ZnIn3PSe4 (P1)

ZnIn3PSe4 was built from ZnIn3AsTe4 (P1; itself a constructed crystal) by replacing As by P, then replacing Te by Se.

Method
Structure relaxed by HSE06 in our DFT code. Relaxed separately: r2SCAN (our DFT code) and the machine-learned potential PET-MAD-S 1.6.

Computing times, on virtual CPUs of a shared Intel Xeon server
Method | k-points | One run
HSE06 (our DFT code) | 3×2×2 | 5.6 min on 1 CPU
r2SCAN (our DFT code) | 5×4×4 | 3.6 min on 2 CPUs
DSH (VASP) | 3×2×2 | not given
PET-MAD-S 1.6 | n/a | under 1 s on 1 CPU
One run is the wall time to compute the 9-atom cell from scratch, at fixed geometry with those k-points, plus any analysis of its bands, orbitals and charges, which differs between methods. One run of DSH (VASP) leaves out the run for its permittivity. Semilocal runs correct the energies, forces and stresses of HSE06 (our DFT code) for a coarse k-mesh, and a single run's time leaves them out.

The formation energy's elemental references include orthorhombic P. The HSE06 k-mesh is coarse, which can put its gap about 0.05 eV off.

Structure
data_ZnIn3PSe4
_symmetry_space_group_name_H-M 'P1'
_symmetry_Int_Tables_number 1
_cell_length_a 5.843
_cell_length_b 7.113
_cell_length_c 7.151
_cell_angle_alpha 80.58
_cell_angle_beta 65.89
_cell_angle_gamma 65.83
loop_
_atom_site_label
_atom_site_fract_x
_atom_site_fract_y
_atom_site_fract_z
Zn1 0.0093 0.9955 0.9985
P1 0.6749 0.2777 0.9055
In1 0.2124 0.3866 0.1929
In2 0.6097 0.19 0.6064
In3 0.7978 0.5918 0.8123
Se1 0.0746 0.0686 0.2979
Se2 0.2627 0.5138 0.4957
Se3 0.4413 0.8875 0.6923
Se4 0.838 0.71 0.1191

Stability
At 0 K, HSE06 finds no imaginary vibration at the zone centre.

Properties
Property | Method and value
Band gap (eV) | HSE06 gives 1.87, r2SCAN gives 1.42
Formation energy (eV/atom) | HSE06 gives −0.644, r2SCAN gives −0.672, PET-MAD-S 1.6 gives −0.674
Volume per atom (Å³) | HSE06 gives 27.50, r2SCAN gives 27.26, PET-MAD-S 1.6 gives 27.15
Bulk modulus (GPa) | PET-MAD-S 1.6 gives 35

In HSE06 the gap is direct. Local-orbital LDA in the program CP2K disagrees on the band gap, giving 0.78 eV. PBEsol in our DFT code disagrees on the band gap, giving 0.88 eV.